Relaxed point defects in Sc2SiO5 (C2/c)

Each is one defect in a periodic cell, named by the atoms that it adds and removes. Nearby atoms may have rearranged, and its site needn't be the most stable one. Unless it was free, the lattice is the bulk crystal's, which may come from another functional.

One interstitial Cl atom (ClO60Sc24Si12, charge -1), loosely relaxed in r2SCAN:
97
Lattice="-5.1363 0 8.54 -6.8322 9.6384 -0.0018 -6.8322 -9.6384 -0.0018" pbc="T T T"
Sc -7.534 -8.051 0.11
Sc -7.566 4.767 0.097
Sc -7.431 -1.602 0.246
O -3.049 3.757 0.537
O -3.119 -2.69 0.551
O -10.381 0.55 0.656
O -7.569 2.765 0.826
O -7.57 -3.777 0.917
O -7.617 9.058 0.877
O -5.822 -0.337 0.964
O -6.49 6.195 1.136
O -6.42 -6.583 1.159
O -2.564 1.313 1.235
O -9.396 4.51 1.195
Sc -9.568 -3.937 1.317
O -9.442 -1.859 1.349
Sc -2.743 -0.765 1.281
Sc -9.563 2.435 1.308
O -12.043 -1.222 1.533
O -5.036 -4.197 1.629
O -5.053 2.335 1.559
Si -3.458 2.619 1.616
Si -10.28 5.796 1.644
Si -10.533 -0.679 1.705
Cl -8.115 0.457 2.123
O -11.199 -4.198 2.632
Si -5.7 -0.678 2.556
Si -12.775 2.619 2.645
Si -5.955 5.797 2.617
O -4.19 -1.219 2.73
O -11.181 2.336 2.705
Sc -6.668 -3.938 2.943
O -6.791 -1.86 2.906
Sc -13.492 -0.765 2.979
O -13.67 1.312 3.026
Sc -6.672 2.434 2.954
O -9.813 -6.582 3.102
O -6.839 4.51 3.068
O -9.746 6.195 3.125
O -8.665 -3.775 3.344
O -10.405 -0.338 3.295
O -8.665 2.76 3.434
O -8.617 9.059 3.385
O -5.859 0.548 3.606
O -13.116 -2.69 3.711
O -13.186 3.757 3.724
Sc -8.802 -1.604 4.016
Sc -8.699 -8.052 4.151
Sc -8.669 4.766 4.163
Sc -10.098 -4.755 4.367
Sc -10.106 1.701 4.399
Sc -9.993 8.056 4.452
O -5.629 -3.737 4.796
O -5.696 2.677 4.843
O -12.67 -0.577 4.971
O -10.105 -9.025 5.191
O -10.156 -2.585 5.177
O -10.147 3.837 5.214
O -8.867 0.249 5.286
O -9.029 -6.23 5.404
O -8.877 6.594 5.444
O -11.91 -4.529 5.509
Sc -12.153 -2.466 5.646
O -5.062 -1.32 5.554
Sc -5.249 0.757 5.575
O -11.918 1.868 5.56
Sc -12.126 3.977 5.594
O -7.621 -2.221 5.724
Si -12.848 -5.799 5.917
Si -6.047 -2.581 5.852
O -14.468 1.098 5.913
O -7.587 4.219 5.926
Si -12.918 0.646 5.988
Si -8.452 0.646 6.812
Si -8.522 -5.798 6.883
Si -15.323 -2.581 6.949
O -6.903 1.1 6.888
O -13.783 4.22 6.874
O -13.748 -2.222 7.076
Sc -9.217 -2.467 7.155
O -16.308 -1.319 7.245
Sc -16.122 0.757 7.226
O -9.453 1.867 7.241
Sc -9.245 3.976 7.207
O -9.459 -4.528 7.291
O -12.342 -6.23 7.397
O -12.491 6.596 7.357
O -12.502 0.249 7.514
O -11.267 -9.026 7.609
O -11.214 -2.586 7.626
O -11.223 3.84 7.586
O -8.697 -0.578 7.829
O -15.742 -3.737 8.004
O -15.672 2.677 7.957
Sc -11.272 -4.755 8.432
Sc -11.264 1.701 8.404
Sc -11.376 8.057 8.35

One interstitial Cl atom (ClO60Sc24Si12, charge +1), relaxed in r2SCAN:
97
Lattice="-5.1363 0 8.54 -6.8322 9.6384 -0.0018 -6.8322 -9.6384 -0.0018" pbc="T T T"
Cl -13.647 0.004 0.002
Sc -5.775 7.356 0.042
Sc -7.491 -1.635 0.123
Sc -7.58 4.626 0.092
O -9.724 -5.977 0.497
O -3.142 -2.706 0.534
O -10.072 0.526 0.58
O -7.529 -3.738 0.94
O -7.594 2.586 0.927
O -6.364 -0.174 1.136
O -7.507 8.277 1.115
O -6.5 -6.473 1.182
O -9.296 -1.891 1.223
O -2.497 1.272 1.236
O -6.332 5.82 1.196
O -9.346 4.508 1.295
Sc -9.485 -3.953 1.375
Sc -2.696 -0.826 1.353
Sc -9.605 2.431 1.363
O -5.021 2.296 1.568
Si -3.432 2.564 1.628
Si -10.264 5.804 1.648
O -5.006 -4.207 1.66
O -11.788 -1.248 1.709
Si -10.282 -0.667 1.65
Si -5.914 -0.627 2.628
Si -12.829 2.593 2.625
O -11.135 -4.301 2.674
O -4.336 -0.995 2.658
O -11.244 2.238 2.656
Si -5.893 5.651 2.752
Sc -6.7 2.438 2.938
Sc -6.636 -3.962 2.966
O -6.859 -1.884 3.036
Sc -13.471 -0.815 2.99
O -13.706 1.281 3.006
O -9.772 -6.616 3.097
O -9.789 -0.167 3.112
O -9.763 6.312 3.101
O -6.868 4.453 3.238
O -8.636 -3.822 3.342
O -8.686 2.568 3.358
O -8.644 9.061 3.371
O -13.108 -2.724 3.685
O -6.278 0.549 3.682
O -13.18 3.731 3.733
Sc -8.7 -8.111 4.126
Sc -8.749 4.806 4.148
Sc -8.668 -1.614 4.173
Sc -10.034 -4.812 4.392
Sc -10.115 1.602 4.367
Sc -10.088 8.099 4.413
O -5.602 -3.738 4.807
O -12.501 -0.559 4.858
O -5.68 2.713 4.856
O -10.141 -9.069 5.175
O -10.095 -2.581 5.181
O -10.144 3.814 5.196
O -11.917 -4.462 5.302
O -9.017 -6.316 5.435
O -8.991 0.155 5.429
O -9.015 6.606 5.445
O -5.078 -1.289 5.534
O -11.923 1.875 5.505
Sc -12.082 -2.447 5.6
Sc -5.311 0.805 5.55
Sc -12.145 3.955 5.573
Si -12.891 -5.66 5.788
Si -5.955 -2.602 5.916
O -7.54 -2.247 5.886
Si -12.867 0.617 5.911
O -14.446 0.984 5.881
O -7.648 4.293 5.867
O -6.993 1.235 6.835
Si -8.518 -5.813 6.89
Si -15.354 -2.573 6.913
Si -8.501 0.655 6.891
O -13.778 4.203 6.877
O -13.763 -2.306 6.969
O -9.437 -4.517 7.246
Sc -9.181 -2.438 7.178
Sc -16.083 0.816 7.187
Sc -9.302 3.944 7.168
O -12.452 -5.829 7.343
O -16.286 -1.281 7.308
O -9.486 1.883 7.312
O -11.277 -8.287 7.433
O -12.422 0.165 7.405
O -12.285 6.467 7.36
O -11.192 -2.596 7.612
O -11.257 3.727 7.598
O -15.89 -3.671 8.042
O -8.717 -0.534 7.964
O -15.635 2.694 8.002
Sc -11.202 -4.635 8.446
Sc -11.292 1.627 8.416
Sc -13.014 -7.36 8.501

One interstitial Cl atom (ClO60Sc24Si12, charge +3), loosely relaxed in r2SCAN:
97
Lattice="-5.1363 0 8.54 -6.8322 9.6384 -0.0018 -6.8322 -9.6384 -0.0018" pbc="T T T"
Sc -7.615 4.86 0.029
Sc -7.527 -1.612 0.136
Sc -7.417 -8.118 0.167
O -2.998 -2.761 0.5
O -9.845 -5.858 0.606
O -10.291 0.683 0.601
O -7.554 -3.737 0.891
O -7.536 9.02 0.934
O -7.492 2.601 1.048
Sc -10.68 2.694 1.035
O -6.354 -0.166 1.072
O -5.964 -6.905 1.187
O -9.36 -1.761 1.227
O -9.429 4.369 1.153
O -6.511 6.212 1.188
Sc -9.564 -3.88 1.331
Sc -2.68 -0.799 1.321
O -4.966 2.13 1.296
O -2.377 1.346 1.388
O -5.009 -4.285 1.487
Si -3.429 2.559 1.561
Si -10.254 5.736 1.574
O -11.901 -1.108 1.695
Si -10.381 -0.561 1.663
Cl -8.42 1.779 2.054
O -4.345 -1.133 2.57
Si -5.874 -0.595 2.567
O -11.214 -4.158 2.686
Si -5.976 5.797 2.662
Si -12.769 2.514 2.814
Sc -6.659 -3.913 2.884
O -6.883 -1.805 3.008
Sc -13.543 -0.797 2.985
O -11.168 2.252 3.014
O -9.844 -0.088 3.135
O -13.753 1.285 3.117
Sc -5.785 2.628 3.146
O -6.795 4.449 3.115
O -9.766 6.152 3.064
O -10.349 -6.743 3.159
O -8.662 -3.787 3.299
O -8.696 8.965 3.332
O -8.236 2.393 3.514
O -6.016 0.648 3.609
O -6.382 -5.853 3.678
O -13.223 -2.734 3.772
Sc -8.838 -8.094 4.063
Sc -8.718 -1.629 4.09
Sc -8.606 4.886 4.257
Sc -10.125 7.983 4.322
Sc -10.104 -4.622 4.444
Sc -10.076 1.617 4.643
O -5.608 -3.767 4.769
O -12.52 -0.525 4.854
O -8.892 -6.157 5.123
O -10.174 -2.575 5.125
O -5.501 2.669 5.133
O -10.16 -9.106 5.151
O -10.058 3.767 5.169
O -8.861 0.09 5.417
O -8.997 6.565 5.439
O -5.083 -1.36 5.459
Sc -12.161 -2.429 5.617
O -11.922 1.877 5.643
Sc -12.105 3.974 5.561
Sc -5.296 0.655 5.665
O -11.919 -4.507 5.761
Si -6.01 -2.628 5.849
O -7.588 -2.269 5.805
O -14.506 1.03 5.78
Si -12.953 0.626 5.903
O -7.59 4.162 5.972
Si -12.846 -5.806 6.131
Si -8.516 -5.786 6.649
Si -15.355 -2.623 6.931
Si -8.443 0.595 6.905
O -13.767 4.133 6.856
O -13.777 -2.269 6.963
O -6.901 1.032 7.005
O -9.405 -4.48 7.07
Sc -16.109 0.647 7.081
O -9.472 1.855 7.114
Sc -9.173 -2.421 7.154
O -16.295 -1.366 7.328
Sc -9.253 3.955 7.273
O -12.377 6.558 7.342
O -12.594 0.181 7.429
O -11.242 -9.121 7.597
O -12.43 -6.188 7.65
O -11.179 -2.519 7.607
O -15.944 2.676 7.589
O -11.286 3.763 7.669
O -15.75 -3.768 8.008
O -8.832 -0.515 8.01
Sc -11.285 -4.546 8.228
Sc -11.253 1.548 8.255
Sc -11.272 8.001 8.466

One interstitial Cl atom (ClO60Sc24Si12, charge +5), loosely relaxed in r2SCAN:
97
Lattice="-5.1363 0 8.54 -6.8322 9.6384 -0.0018 -6.8322 -9.6384 -0.0018" pbc="T T T"
Sc -7.508 -1.636 0.136
Sc -7.385 -8.076 0.194
O -2.927 -2.768 0.459
O -10.245 0.684 0.621
O -3.026 3.783 0.564
O -7.549 -3.767 0.942
O -8.087 2.149 0.894
O -7.487 9 0.937
O -5.863 -6.801 1.13
O -6.447 -0.096 1.148
Sc -10.528 2.688 1.079
O -9.345 -1.8 1.195
O -2.436 1.289 1.166
O -9.369 4.418 1.163
O -6.452 6.206 1.197
Sc -2.658 -0.799 1.258
O -5.041 2.211 1.26
Sc -9.558 -3.918 1.366
Si -3.439 2.509 1.442
O -4.964 -4.21 1.52
Si -10.323 -0.58 1.644
Si -10.209 5.778 1.579
O -11.845 -1.1 1.744
Cl -7.886 1.594 2.283
O -4.311 -1.094 2.52
Si -5.828 -0.565 2.588
Si -12.765 2.543 2.741
Si -5.987 5.746 2.683
O -11.244 -4.325 2.773
Sc -6.635 -3.89 2.893
O -13.806 1.331 2.945
Sc -13.522 -0.791 2.971
O -11.206 2.153 3.005
O -10.236 -6.862 3.063
O -6.828 -1.768 3.062
O -9.723 -0.095 3.095
O -6.828 4.374 3.078
O -9.71 6.219 3.058
Sc -5.487 2.771 3.229
O -8.658 -3.729 3.339
O -8.625 2.485 3.253
O -8.682 9.026 3.311
O -5.909 0.727 3.613
O -6.351 -5.848 3.659
O -13.233 -2.767 3.779
Sc -8.787 -8.087 4.065
Sc -8.659 -1.63 4.133
Sc -8.605 4.937 4.273
Sc -10.096 8.008 4.304
Sc -10.058 -4.54 4.559
Sc -10.122 1.631 4.672
O -5.593 -3.745 4.771
O -12.472 -0.493 4.797
O -8.894 -6.178 5.125
O -10.07 3.783 5.15
O -10.114 -9.105 5.174
O -10.167 -2.511 5.165
O -5.439 2.699 5.203
O -5.081 -1.322 5.393
O -8.78 0.175 5.366
Sc -12.126 3.994 5.526
O -9.003 6.598 5.46
Sc -12.167 -2.421 5.637
Sc -5.263 0.678 5.705
O -11.915 1.89 5.725
O -11.936 -4.48 5.772
Si -5.989 -2.59 5.834
O -7.571 -2.257 5.838
O -14.464 1.022 5.775
Si -12.92 0.602 5.898
O -7.6 4.161 5.965
Si -12.855 -5.775 6.169
Si -8.498 -5.784 6.644
O -13.763 4.211 6.826
Si -8.406 0.618 6.891
O -9.438 -4.491 6.996
Si -15.344 -2.605 6.952
O -13.764 -2.263 6.968
O -6.859 1.038 7.015
Sc -16.061 0.676 7.097
O -9.456 1.873 7.094
Sc -9.182 -2.422 7.176
Sc -9.267 3.994 7.268
O -12.303 6.629 7.322
O -16.261 -1.332 7.356
O -12.513 0.115 7.395
O -11.207 -9.103 7.618
O -11.169 -2.551 7.65
O -15.854 2.693 7.637
O -12.462 -6.16 7.69
O -11.337 3.752 7.716
O -15.76 -3.745 8.027
O -8.842 -0.516 7.959
Sc -11.261 1.615 8.148
Sc -11.256 -4.583 8.302
Sc -12.764 4.999 8.515
Sc -11.197 7.995 8.495

One interstitial Cl atom (ClO60Sc24Si12, atomic moments summing to 0.9 μB), relaxed in r2SCAN:
97
Lattice="-5.1363 0 8.54 -6.8322 9.6384 -0.0018 -6.8322 -9.6384 -0.0018" pbc="T T T"
Sc -7.523 -8.048 0.123
Sc -7.561 4.781 0.113
Sc -7.503 -1.654 0.158
O -3.095 -2.688 0.542
O -3.058 3.748 0.527
O -10.329 0.557 0.612
O -7.586 2.723 0.839
O -7.57 -3.777 0.913
O -7.593 9.054 0.89
O -6.032 -0.301 1.064
O -6.479 6.221 1.143
O -6.395 -6.576 1.164
O -9.453 -1.895 1.216
O -2.549 1.314 1.246
O -9.389 4.513 1.217
Sc -9.57 -3.964 1.316
Sc -2.714 -0.76 1.29
Sc -9.584 2.451 1.312
O -5.057 2.304 1.529
O -5.034 -4.184 1.622
O -12.012 -1.19 1.584
Si -10.487 -0.696 1.618
Si -3.466 2.609 1.607
Si -10.28 5.807 1.638
Cl -8.116 0.355 2.128
O -11.2 -4.185 2.638
Si -5.747 -0.695 2.643
Si -5.954 5.807 2.623
O -4.222 -1.19 2.677
O -11.177 2.304 2.732
Si -12.768 2.609 2.653
Sc -6.664 -3.964 2.945
Sc -6.651 2.451 2.949
O -6.781 -1.895 3.044
Sc -13.52 -0.76 2.971
O -13.686 1.314 3.015
O -6.845 4.513 3.044
O -9.84 -6.577 3.097
O -9.756 6.221 3.117
O -10.201 -0.301 3.196
O -8.664 -3.777 3.348
O -8.648 2.722 3.421
O -8.641 9.054 3.371
O -5.905 0.556 3.649
O -13.138 -2.688 3.718
O -13.176 3.748 3.734
Sc -8.712 -8.048 4.138
Sc -8.732 -1.653 4.103
Sc -8.673 4.781 4.147
Sc -10.099 -4.775 4.365
Sc -10.021 8.051 4.428
Sc -10.084 1.761 4.463
O -5.642 -3.74 4.808
O -5.698 2.684 4.844
O -12.563 -0.541 4.91
O -10.115 -9.021 5.182
O -10.143 -2.583 5.182
O -10.147 3.842 5.199
O -8.884 0.229 5.312
O -9.007 -6.234 5.402
O -8.934 6.589 5.437
O -11.903 -4.527 5.509
O -5.063 -1.316 5.534
Sc -12.139 -2.463 5.613
Sc -5.254 0.768 5.605
O -11.92 1.9 5.603
Sc -12.139 3.995 5.603
O -7.608 -2.217 5.809
Si -12.85 -5.79 5.914
Si -6.027 -2.582 5.871
O -14.458 1.047 5.877
O -7.589 4.238 5.904
Si -12.897 0.638 5.964
Si -8.473 0.638 6.837
Si -8.521 -5.79 6.886
Si -15.343 -2.582 6.929
O -6.912 1.046 6.924
O -13.781 4.237 6.896
O -13.762 -2.218 6.992
Sc -9.231 -2.463 7.188
Sc -16.116 0.768 7.196
O -9.45 1.9 7.198
Sc -9.23 3.995 7.198
O -9.467 -4.526 7.292
O -16.307 -1.316 7.266
O -12.363 -6.233 7.398
O -12.435 6.589 7.364
O -12.486 0.229 7.489
O -11.256 -9.021 7.619
O -11.227 -2.583 7.619
O -11.223 3.843 7.602
O -8.807 -0.541 7.891
O -15.729 -3.74 7.992
O -15.672 2.684 7.957
Sc -11.287 1.762 8.337
Sc -11.272 -4.775 8.435
Sc -11.348 8.05 8.373

One interstitial Cl atom (ClO60Sc24Si12, charge +2, atomic moments summing to 0.9 μB), loosely relaxed in r2SCAN:
97
Lattice="-5.1363 0 8.54 -6.8322 9.6384 -0.0018 -6.8322 -9.6384 -0.0018" pbc="T T T"
Cl -13.638 0.021 0.023
Sc -5.708 7.322 0.017
Sc -7.491 -1.641 0.132
Sc -7.58 4.629 0.095
O -9.718 -5.979 0.502
O -3.144 -2.695 0.544
O -10.037 0.518 0.579
O -7.527 -3.746 0.946
O -7.593 2.592 0.918
O -6.37 -0.167 1.139
O -7.56 8.373 1.06
O -6.502 -6.497 1.164
O -9.316 -1.904 1.225
O -6.346 5.854 1.204
Sc -2.783 -0.8 1.348
O -2.523 1.278 1.251
O -9.345 4.513 1.294
Sc -9.475 -3.956 1.392
Sc -9.601 2.436 1.36
O -5.036 2.31 1.566
Si -3.452 2.577 1.639
Si -10.269 5.804 1.649
O -5.008 -4.216 1.658
O -11.812 -1.214 1.685
Si -10.283 -0.666 1.652
Si -5.936 -0.628 2.63
O -11.244 2.228 2.645
Si -12.826 2.589 2.615
O -11.138 -4.294 2.671
O -4.359 -1.001 2.676
Si -5.893 5.657 2.755
Sc -6.712 2.444 2.929
Sc -6.635 -3.958 2.971
O -6.876 -1.883 3.038
Sc -13.44 -0.807 3.026
O -13.711 1.276 2.995
O -9.785 -6.603 3.103
O -9.81 -0.177 3.12
O -9.776 6.305 3.109
O -6.865 4.457 3.236
O -8.635 -3.823 3.35
O -8.692 2.575 3.348
O -8.644 9.046 3.354
O -13.1 -2.716 3.688
O -6.289 0.551 3.684
O -13.184 3.725 3.722
Sc -8.69 -8.07 4.127
Sc -8.75 4.793 4.141
Sc -8.673 -1.613 4.179
Sc -10.034 -4.802 4.399
Sc -10.11 1.603 4.361
Sc -10.095 8.058 4.409
O -5.599 -3.733 4.819
O -12.491 -0.56 4.857
O -5.685 2.705 4.852
O -10.132 -9.066 5.176
O -10.092 -2.585 5.192
O -10.149 3.814 5.191
O -11.919 -4.467 5.304
O -9.008 -6.316 5.429
O -8.971 0.168 5.42
O -9.002 6.594 5.438
Sc -5.332 0.799 5.514
O -11.906 1.874 5.504
Sc -12.073 -2.455 5.611
O -5.071 -1.285 5.55
Sc -12.148 3.95 5.569
Si -12.891 -5.667 5.784
Si -5.958 -2.597 5.927
O -7.54 -2.237 5.896
Si -12.846 0.619 5.91
O -14.424 0.99 5.861
O -7.647 4.285 5.868
Si -8.516 -5.814 6.888
Si -15.335 -2.586 6.902
Si -8.498 0.656 6.888
O -6.965 1.194 6.862
O -13.777 4.207 6.881
O -13.75 -2.318 6.973
Sc -9.309 3.947 7.149
O -9.44 -4.524 7.244
Sc -9.184 -2.447 7.181
Sc -16 0.789 7.186
O -12.439 -5.862 7.336
O -16.263 -1.287 7.291
O -9.464 1.895 7.315
O -12.414 0.157 7.401
O -12.283 6.49 7.378
O -11.22 -8.366 7.472
O -11.192 -2.602 7.621
O -11.257 3.735 7.594
O -8.75 -0.528 7.96
O -15.64 2.684 7.993
O -9.067 5.97 8.04
Sc -11.204 -4.639 8.445
Sc -11.293 1.632 8.408
Sc -13.08 -7.327 8.526

One interstitial Cl atom (ClO60Sc24Si12, charge +4, atomic moments summing to 0.9 μB), loosely relaxed in r2SCAN:
97
Lattice="-5.1363 0 8.54 -6.8322 9.6384 -0.0018 -6.8322 -9.6384 -0.0018" pbc="T T T"
Sc -7.538 -1.625 0.126
Sc -7.422 -8.116 0.175
O -2.973 -2.787 0.481
O -9.839 -5.862 0.589
O -10.282 0.719 0.629
O -7.551 -3.732 0.898
O -7.535 9.02 0.941
Sc -10.726 2.736 1.021
O -6.427 -0.128 1.106
O -5.98 -6.908 1.196
O -9.372 -1.767 1.208
O -7.49 2.502 1.164
O -9.387 4.348 1.168
O -6.516 6.218 1.197
Sc -9.571 -3.891 1.338
Sc -2.675 -0.811 1.312
O -4.959 2.128 1.259
O -2.374 1.333 1.382
O -4.974 -4.343 1.464
Si -3.417 2.55 1.535
Si -10.229 5.72 1.567
O -11.898 -1.089 1.714
Si -10.378 -0.559 1.661
Cl -8.365 1.666 2.086
O -4.358 -1.114 2.541
Si -5.882 -0.58 2.581
O -11.24 -4.195 2.702
Si -5.997 5.783 2.671
Si -12.773 2.499 2.821
Sc -6.649 -3.92 2.87
O -6.876 -1.8 3.023
Sc -13.55 -0.805 2.993
O -11.166 2.23 3.008
O -10.35 -6.755 3.136
O -9.795 -0.093 3.122
O -13.753 1.273 3.133
O -6.83 4.429 3.109
O -9.768 6.164 3.058
Sc -5.703 2.672 3.152
O -8.658 -3.785 3.294
O -8.703 8.97 3.326
O -8.239 2.257 3.48
O -6.003 0.686 3.6
O -6.364 -5.855 3.679
O -13.252 -2.757 3.79
Sc -8.838 -8.103 4.05
Sc -8.708 -1.649 4.1
Sc -8.604 4.956 4.288
Sc -10.141 8.001 4.307
Sc -10.094 -4.613 4.458
Sc -10.126 1.591 4.677
O -5.6 -3.753 4.758
O -12.5 -0.521 4.857
O -8.89 -6.167 5.107
O -10.176 -2.575 5.125
O -5.505 2.687 5.137
O -10.045 3.757 5.139
O -10.163 -9.1 5.155
O -5.094 -1.339 5.439
O -8.859 0.083 5.413
Sc -12.107 3.989 5.537
O -9.026 6.605 5.457
Sc -12.159 -2.431 5.62
Sc -5.298 0.671 5.669
O -11.938 1.882 5.678
O -11.914 -4.505 5.792
Si -6.007 -2.613 5.836
O -7.588 -2.274 5.814
O -14.516 1.016 5.777
Si -12.967 0.618 5.907
O -7.595 4.18 5.975
Si -12.855 -5.8 6.143
Si -8.508 -5.783 6.628
O -13.762 4.146 6.843
Si -15.36 -2.606 6.949
Si -8.439 0.588 6.901
O -9.412 -4.482 7.037
O -13.778 -2.27 6.96
O -6.903 1.035 7.009
Sc -16.113 0.662 7.079
O -9.476 1.854 7.069
Sc -9.176 -2.423 7.155
Sc -9.248 3.966 7.273
O -12.35 6.582 7.326
O -16.28 -1.342 7.368
O -12.599 0.19 7.437
O -11.245 -9.118 7.599
O -11.176 -2.505 7.611
O -15.933 2.691 7.586
O -12.436 -6.192 7.657
O -11.298 3.754 7.688
O -15.762 -3.762 8.012
O -8.849 -0.508 8.013
Sc -11.296 -4.538 8.21
Sc -11.239 1.579 8.194
Sc -12.75 4.928 8.53
Sc -11.264 8.021 8.478

One interstitial Ni atom (NiO60Sc24Si12, charge +2, atomic moments summing to 1.9 μB), loosely relaxed in r2SCAN:
97
Lattice="-5.1363 0 8.54 -6.8322 9.6384 -0.0018 -6.8322 -9.6384 -0.0018" pbc="T T T"
Sc -7.513 -8.06 0.11
Sc -7.491 -1.639 0.1
Sc -7.682 4.822 0.069
O -3.041 -2.706 0.546
O -9.924 0.504 0.552
O -3.227 3.78 0.587
Ni -4.97 4.815 0.68
O -7.476 -3.795 0.912
O -7.571 2.618 0.875
O -7.569 9.051 0.928
O -6.426 -6.582 1.151
O -9.325 -1.919 1.246
O -6.392 -0.165 1.164
O -2.532 1.323 1.211
O -6.403 6.148 1.17
Sc -2.72 -0.768 1.342
Sc -9.56 2.417 1.329
O -9.355 4.506 1.296
Sc -9.351 -3.938 1.403
O -5.012 -4.209 1.601
O -11.872 -1.045 1.575
Si -10.295 -0.656 1.618
O -5.064 2.27 1.618
Si -10.276 5.81 1.637
Si -3.467 2.559 1.658
O -11.243 -4.225 2.581
O -11.212 2.17 2.648
Si -12.773 2.594 2.629
O -4.356 -0.999 2.685
Si -5.933 -0.629 2.655
Si -6.003 5.819 2.741
Sc -13.493 -0.707 2.935
Sc -6.596 -3.949 2.961
O -6.876 -1.9 3.033
O -13.731 1.343 3.034
Sc -6.711 2.427 2.972
O -9.813 -6.601 3.117
O -9.841 -0.204 3.11
O -6.898 4.518 3.086
O -9.813 6.281 3.117
O -8.62 -3.869 3.338
O -8.686 2.553 3.345
O -8.651 9.041 3.363
O -13.175 -2.636 3.743
O -6.303 0.522 3.73
O -13.071 3.762 3.713
Sc -8.743 4.798 4.109
Sc -8.714 -8.082 4.163
Sc -8.696 -1.616 4.164
Sc -10.056 -4.812 4.395
Sc -10.122 1.561 4.356
Sc -10.069 8.069 4.41
O -12.452 -0.506 4.824
O -5.626 2.67 4.808
O -5.636 -3.735 4.854
O -10.115 -2.636 5.149
O -10.13 -9.047 5.201
O -10.131 3.784 5.171
O -8.976 -6.267 5.409
O -11.896 -4.518 5.438
O -8.986 0.144 5.426
O -9.01 6.548 5.446
Sc -12.094 -2.439 5.622
O -5.06 -1.311 5.572
Sc -5.287 0.757 5.603
O -11.897 1.913 5.601
Sc -12.12 3.977 5.566
O -7.562 4.213 5.797
Si -12.814 -5.795 5.858
Si -6.016 -2.579 5.924
O -7.591 -2.212 5.869
Si -12.847 0.625 5.914
O -14.424 0.991 5.872
Si -8.51 -5.832 6.897
Si -15.353 -2.629 6.92
Si -8.509 0.595 6.912
O -6.943 1.019 6.934
O -13.753 4.165 6.905
O -13.768 -2.3 6.959
Sc -9.151 3.837 7.005
Sc -9.215 -2.469 7.198
Sc -16.047 0.734 7.206
O -9.421 -4.541 7.288
O -16.267 -1.342 7.307
O -9.475 1.86 7.301
O -12.387 -6.226 7.366
O -12.404 0.126 7.397
O -12.418 6.612 7.426
O -11.22 -9.041 7.638
O -11.204 -2.603 7.597
O -11.11 3.987 7.741
O -15.719 -3.807 8.004
O -8.855 -0.555 7.993
O -15.7 2.663 7.979
Sc -11.229 -4.815 8.415
Sc -11.303 1.564 8.448
Sc -11.305 8.154 8.366

One interstitial Ni atom (NiO60Sc24Si12, charge +4), loosely relaxed in r2SCAN:
97
Lattice="-5.1363 0 8.54 -6.8322 9.6384 -0.0018 -6.8322 -9.6384 -0.0018" pbc="T T T"
Sc -7.588 -1.825 0.001
Sc -7.51 -8.044 0.172
O -3.009 -2.672 0.503
O -3.115 3.733 0.525
O -7.568 -3.863 0.919
O -9.547 0.605 0.856
O -7.53 9.089 0.941
O -9.415 -1.992 1.11
O -7.591 2.217 1.081
O -6.305 -6.615 1.163
O -6.779 -0.316 1.199
O -2.498 1.327 1.232
O -9.226 4.597 1.244
O -6.425 6.387 1.182
Sc -2.703 -0.728 1.291
Sc -9.782 2.673 1.338
Sc -9.583 -4.029 1.35
O -5.052 2.164 1.485
O -4.961 -4.236 1.584
Si -10.211 -0.706 1.64
Si -3.475 2.566 1.588
Si -10.235 5.85 1.606
O -11.795 -0.834 1.684
Ni -8.116 0.762 2.131
O -4.439 -0.835 2.576
Si -6.023 -0.706 2.621
O -11.273 -4.237 2.677
Si -12.76 2.566 2.672
Si -5.999 5.849 2.655
O -11.182 2.165 2.775
Sc -6.651 -4.03 2.911
Sc -6.453 2.672 2.922
Sc -13.531 -0.729 2.969
O -13.736 1.326 3.026
O -7.009 4.596 3.016
O -9.929 -6.616 3.098
O -9.455 -0.314 3.061
O -9.808 6.388 3.078
O -6.818 -1.993 3.151
O -8.644 2.218 3.179
O -8.665 -3.864 3.342
O -8.704 9.089 3.319
O -6.683 0.605 3.407
O -13.119 3.732 3.736
O -13.226 -2.673 3.758
Sc -8.723 -8.044 4.088
Sc -8.645 -1.825 4.258
Sc -8.698 5.116 4.286
Sc -10.156 8.165 4.311
Sc -10.104 -4.825 4.393
Sc -10.082 1.67 4.587
O -5.601 -3.733 4.819
O -12.375 -0.511 4.775
O -5.752 2.63 4.856
O -10.074 3.819 5.085
O -10.152 -9.013 5.185
O -10.131 -2.7 5.201
O -5.208 -1.196 5.326
O -8.974 -6.298 5.409
O -8.993 0.09 5.435
O -11.927 -4.572 5.484
O -9.141 6.748 5.485
Sc -12.111 -2.486 5.567
Sc -12.128 3.995 5.567
O -11.907 1.917 5.661
Si -5.987 -2.539 5.839
Sc -5.295 0.794 5.759
O -14.414 0.927 5.792
Si -12.887 -5.804 5.926
Si -12.836 0.577 5.883
O -7.615 4.286 5.903
O -7.581 -2.283 5.954
O -13.789 -2.284 6.846
Si -8.484 -5.804 6.875
Si -8.535 0.578 6.917
O -13.755 4.283 6.897
Si -15.383 -2.539 6.962
Sc -16.076 0.794 7.04
O -6.956 0.926 7.008
O -9.462 1.918 7.14
Sc -9.259 -2.485 7.234
Sc -9.241 3.996 7.234
O -9.443 -4.572 7.317
O -12.23 6.746 7.317
O -12.398 -6.297 7.392
O -12.378 0.09 7.366
O -16.161 -1.196 7.475
O -11.218 -9.014 7.615
O -11.238 -2.7 7.599
O -11.295 3.819 7.715
O -15.619 2.63 7.945
O -15.77 -3.733 7.982
O -8.996 -0.51 8.025
Sc -11.289 1.67 8.213
Sc -11.267 -4.825 8.407
Sc -12.672 5.115 8.515
Sc -11.215 8.164 8.489
